Relaxed crystal structures

Zn2GaAl3O8 (R-3m), relaxed in r2SCAN:
{"group": "R-3m", "cell": {"a": 5.736, "c": 14.21}, "sites": [["Ga", "3a", 0, 0, 0], ["Al", "9d", 0.5, 0, 0.5], ["Zn", "6c", 0, 0, 0.3741], ["O", "6c", 0, 0, 0.2361], ["O", "18h", 0.1504, 0.8496, 0.091]]}
